Relaxed surfaces of HfTe2 (P63mc)

Miller indices refer to the conventional cell with roughly a = 3.9 Å, c = 13.7 Å. A slab's termination, or an adsorbate's site, needn't be the most stable one. Unless it was free, the lattice is the bulk crystal's, which may come from another functional.

A (0001) slab (2 Hf and 4 Te atoms), relaxed in r2SCAN+rVV10 with the first 2 atoms held:
6
Lattice="3.9758 0 0 -1.9879 3.4432 0 0 0 25.3612" pbc="T T F"
Te 0 2.295 10.99
Te 0 0 14.371
Te 0 0 7.499
Hf 1.988 1.148 9.247
Hf 0 2.295 16.119
Te 1.988 1.148 17.864
